Relaxed surfaces of ZnIn2GeN4 (I-42m)

Miller indices refer to the conventional cell with roughly a = 4.8 Å, c = 9.5 Å. A slab's termination, or an adsorbate's site, needn't be the most stable one. Unless it was free, the lattice is the bulk crystal's, which may come from another functional.

A (110) slab (4 Ge, 8 In, 16 N and 4 Zn atoms), relaxed in r2SCAN with the first 16 atoms held:
32
Lattice="5.7849 0 0 -1.8453 5.4826 0 0 0 26.2775" pbc="T T F"
Ge 0 0 10.546
N 1.755 0.666 10.546
Zn 1.97 2.741 10.546
N 3.869 3.607 10.546
N 4.943 0.605 12.111
In 2.892 0 12.233
In -0.923 2.741 12.233
N 1.128 3.347 12.356
Zn 0 0 13.921
N 1.899 0.865 13.921
Ge 1.97 2.741 13.921
N 3.725 3.407 13.921
N 1.128 3.347 15.486
In 2.892 0 15.609
In -0.923 2.741 15.609
N 4.943 0.605 15.732
N 1.833 0.888 7.122
N 3.682 3.462 7.122
Ge 2.138 2.62 7.447
Zn -1.673 5.359 7.397
N 1.076 3.383 8.746
In 2.893 0.016 8.793
In 4.847 2.736 8.793
N 4.919 0.622 9.003
Ge 5.781 0.003 17.312
N 1.756 0.674 17.338
Zn 1.975 2.738 17.346
N 3.861 3.603 17.338
N 4.919 0.622 18.827
In -0.73 2.682 18.872
In 1.165 5.319 18.872
N 1.193 3.3 19.158

A (102) slab (7 Ge, 14 In, 28 N and 7 Zn atoms), relaxed in r2SCAN:
56
Lattice="4.7739 0 0 0 13.3954 0 0 0 24.7029" pbc="T T F"
N 3.499 6.591 7.141
N 3.546 10.191 7.329
N 3.347 13.209 7.343
N 3.741 3.357 7.418
In 2.564 8.367 7.424
In 2.523 1.719 7.485
Zn 2.615 4.955 7.555
Ge 2.579 11.626 7.663
N 1.087 4.804 8.944
In 4.743 6.638 8.879
N 1.201 11.603 8.881
N 1.077 1.778 9.028
Ge 4.747 3.307 8.962
Zn 4.772 9.942 9.013
In 0 13.36 8.977
N 1.243 8.355 9.145
N 3.638 3.237 10.512
N 3.453 9.806 10.644
Zn 2.374 1.608 10.683
In 2.366 4.972 10.671
N 3.497 6.784 10.698
Ge 2.358 8.269 10.675
In 2.358 11.63 10.749
N 3.642 13.339 10.823
N 1.259 8.224 12.197
N 1.06 1.413 12.283
In 4.739 3.271 12.341
Zn 4.737 6.59 12.351
In 4.739 9.91 12.362
N 1.06 11.768 12.42
Ge 4.736 13.288 12.351
N 1.259 4.957 12.506
N 3.642 13.237 13.88
In 2.358 1.551 13.954
Ge 2.358 4.911 14.028
N 3.497 6.396 14.005
In 2.366 8.209 14.032
Zn 2.374 11.573 14.02
N 3.453 3.374 14.059
N 3.638 9.944 14.191
N 1.243 4.825 15.557
Zn 4.772 3.238 15.69
Ge 4.747 9.874 15.74
N 1.077 11.403 15.674
In 0 13.216 15.726
N 1.201 1.578 15.821
In 4.743 6.543 15.824
N 1.087 8.376 15.759
Ge 2.579 1.554 17.04
Zn 2.615 8.225 17.148
In 2.523 11.461 17.218
In 2.564 4.813 17.279
N 3.741 9.824 17.285
N 3.546 2.989 17.374
N 3.347 13.367 17.36
N 3.499 6.59 17.562

A (101) slab (6 Ge, 12 In, 24 N and 6 Zn atoms), relaxed in r2SCAN:
48
Lattice="4.7739 0 0 0 10.5389 0 0 0 27.108" pbc="T T F"
N 4.169 3.362 7.727
N 1.291 9.061 7.749
Zn 4.679 10.284 7.791
In 2.439 2.467 8.276
In 0.15 7.368 8.316
N 3.281 0.453 8.804
N 1.03 5.609 8.826
Ge 0.003 4.136 9.256
Ge 2.288 9.464 9.293
N 3.442 8.044 9.73
N 1.184 2.792 9.943
In 2.404 6.231 10.308
In 4.738 1.112 10.377
N 3.645 4.564 10.746
N 1.193 9.904 10.756
Zn 4.742 8.373 11.421
Zn 2.4 3.115 11.524
N 1.273 6.876 12.044
N 3.657 1.591 12.147
In 0.006 5.188 12.445
In 2.341 10.478 12.49
N 3.471 8.73 13.001
N 1.089 3.454 13.097
Ge 2.371 7.291 13.502
Ge 4.758 2.03 13.606
N 3.476 5.867 14.011
N 1.084 0.591 14.107
In 4.728 9.381 14.618
In 2.393 4.133 14.663
N 1.27 7.73 14.961
N 3.66 2.445 15.064
Zn 0.013 6.207 15.584
Zn 2.355 0.948 15.687
N 1.258 4.757 16.362
N 3.58 9.956 16.352
In 2.351 8.209 16.731
In 0.017 3.09 16.8
N 3.571 6.529 17.165
N 1.055 1.277 17.378
Ge 4.675 10.396 17.815
Ge 2.39 5.185 17.852
N 3.417 3.712 18.282
N 0.894 8.869 18.304
In 2.537 1.953 18.792
In 0.052 6.854 18.832
Zn 2.292 9.576 19.317
N 3.678 0.26 19.359
N 1.782 5.959 19.381

A (001) slab (3 Ge, 6 In, 12 N and 3 Zn atoms), relaxed in r2SCAN with the first 8 atoms held:
24
Lattice="4.7739 0 0 0 4.7739 0 0 0 27.3964" pbc="T T F"
Ge 0 0 11.868
Zn 2.387 2.387 11.868
N 3.667 1.107 12.905
N 1.107 3.667 12.905
In 2.387 0 14.217
In 0 2.387 14.217
N 1.28 1.28 15.529
N 3.494 3.494 15.529
Ge 2.387 2.387 6.986
Zn 0 0 7.459
N 3.499 1.275 8.165
N 1.275 3.499 8.165
In 2.387 0 9.517
In 0 2.387 9.517
N 1.11 1.11 10.819
N 3.664 3.664 10.819
Zn 0 0 16.593
Ge 2.387 2.387 16.567
N 3.469 1.305 17.618
N 1.305 3.469 17.618
In 2.387 0 18.948
In 0 2.387 18.948
N 0.458 0.458 19.965
N 4.316 4.316 19.965

A (110) slab (8 Ge, 16 In, 32 N and 8 Zn atoms), relaxed in r2SCAN:
64
Lattice="6.7513 0 0 0 9.3957 0 0 0 27.8425" pbc="T T F"
N 1.578 3.796 7.207
N 5.174 3.796 7.207
Zn 3.376 4.476 7.43
Ge 0 4.592 7.37
N 0 6.356 7.908
In 1.719 2.17 8.641
In 5.032 2.17 8.641
N 3.376 0.92 8.775
In 1.673 7.1 8.874
In 5.078 7.1 8.874
N 3.376 5.848 8.981
N 0 1.057 9.053
Ge 0 0.04 10.542
Zn 3.376 0.059 10.518
N 1.805 3.669 10.456
N 4.946 3.669 10.456
N 1.55 8.346 10.547
N 5.201 8.346 10.547
Ge 3.376 4.7 10.551
Zn 0 4.461 10.793
N 3.376 5.733 12.111
N 0 1.018 12.157
In 1.697 2.331 12.17
In 5.054 2.331 12.17
In 1.691 7.04 12.251
In 5.061 7.04 12.251
N 3.376 1.024 12.364
N 0 5.726 12.373
N 1.566 3.636 13.895
N 5.186 3.636 13.895
Ge 0 4.675 13.935
Zn 3.376 4.687 13.908
N 1.81 8.334 13.947
N 4.941 8.334 13.947
Zn 0 9.385 13.934
Ge 3.376 9.373 13.908
N 3.376 1.028 15.469
N 0 5.721 15.479
In 1.685 2.342 15.592
In 5.066 2.342 15.592
N 0 1.035 15.731
N 3.376 5.716 15.686
In 1.678 7.029 15.672
In 5.073 7.029 15.672
Zn 3.376 9.159 17.049
Ge 0 0.002 17.291
N 1.825 3.648 17.296
N 4.926 3.648 17.296
Ge 3.376 4.738 17.3
Zn 0 4.757 17.325
N 1.571 8.367 17.387
N 5.181 8.367 17.387
N 3.376 5.755 18.789
N 0 1.15 18.862
In 1.702 2.402 18.969
In 5.049 2.402 18.969
N 0 5.618 19.067
In 1.656 6.868 19.202
In 5.095 6.868 19.202
N 3.376 1.658 19.935
Zn 0 9.174 20.413
Ge 3.376 9.29 20.472
N 1.798 8.493 20.636
N 4.953 8.493 20.636
